Relaxed structures: P63/mmc Hf(0001) on Pm-3m LaMg(111)

3 cells of Hf(0001) on 1 of LaMg(111), with [01-10] along [10-1]; the film is strained by +1.7% and +1.7% in the plane and −0.6% along its normal. The learned potential PET-MAD placed the film on the substrate, for up to three pairs of terminations. DFT then relaxed up to 6 Å on each side of the interface, with the rest of the substrate held and the rest of the film rigid, and the same atoms of each slab alone.

The interface (Hf15La6Mg6), relaxed in r2SCAN+rVV10:
27
Lattice="5.6052 0 0 -2.8026 4.8542 0 0 0 38.4" pbc="T T F"
Mg 0.003 3.224 7.333
La 2.803 1.605 8.253
Mg 2.802 4.842 9.143
La -0.004 3.231 10.481
Mg 2.803 1.615 11.615
La 0 0 12.717
Mg 0 3.236 13.861
La 2.803 1.618 15.185
Mg 5.601 0.002 15.864
La 0.018 3.22 17.663
Mg 2.823 1.591 18.645
La -2.773 4.815 18.92
Hf -0.986 1.767 21.26
Hf 1.793 3.049 21.26
Hf -0.707 4.813 21.268
Hf -2.771 4.826 23.598
Hf 2.838 1.595 23.73
Hf 0.037 3.208 23.733
Hf -0.9 1.588 26.175
Hf 1.902 3.206 26.175
Hf -0.9 4.824 26.175
Hf 2.835 1.584 28.725
Hf 0.032 3.202 28.725
Hf -2.771 4.82 28.725
Hf -0.904 1.585 31.122
Hf 1.898 3.203 31.122
Hf -0.904 4.821 31.122

The strained slab of P63/mmc Hf(0001) alone (Hf15), relaxed in r2SCAN+rVV10:
15
Lattice="5.6052 0 0 -2.8026 4.8542 0 0 0 23.04" pbc="T T F"
Hf -0.887 1.598 6.648
Hf 1.916 3.216 6.648
Hf -0.886 4.834 6.648
Hf 2.851 1.598 8.989
Hf 0.048 3.216 8.989
Hf -2.755 4.834 8.989
Hf -0.893 1.587 11.519
Hf 1.91 3.205 11.519
Hf -0.893 4.823 11.519
Hf 2.842 1.583 14.069
Hf 0.039 3.201 14.069
Hf -2.763 4.819 14.069
Hf -0.897 1.583 16.467
Hf 1.906 3.201 16.467
Hf -0.897 4.819 16.467

The interface (Hf15La6Mg6), relaxed in r2SCAN+rVV10:
27
Lattice="5.6052 0 0 -2.8026 4.8542 0 0 0 38.4" pbc="T T F"
La 2.801 4.837 7.126
Mg -0.002 3.224 8.235
La 2.801 1.611 9.228
Mg 2.802 4.85 10.382
La -0.002 3.235 11.598
Mg 2.803 1.618 12.693
La 0 0 13.838
Mg 0.015 3.23 14.985
La 2.819 1.613 15.936
Mg 0.023 0.007 17.476
La 0.037 3.243 18.498
Mg 2.843 1.621 19.184
Hf -0.853 1.656 21.596
Hf 1.859 3.262 21.596
Hf -0.891 4.808 21.598
Hf 0.038 0.005 23.972
Hf 2.841 1.623 23.962
Hf 0.038 3.241 24.031
Hf 1.906 0.001 26.491
Hf -0.897 1.619 26.491
Hf 1.906 3.237 26.491
Hf 2.838 1.615 29.041
Hf 0.035 3.233 29.041
Hf -2.767 4.852 29.041
Hf -0.901 1.616 31.439
Hf 1.902 3.234 31.439
Hf -0.901 4.852 31.439
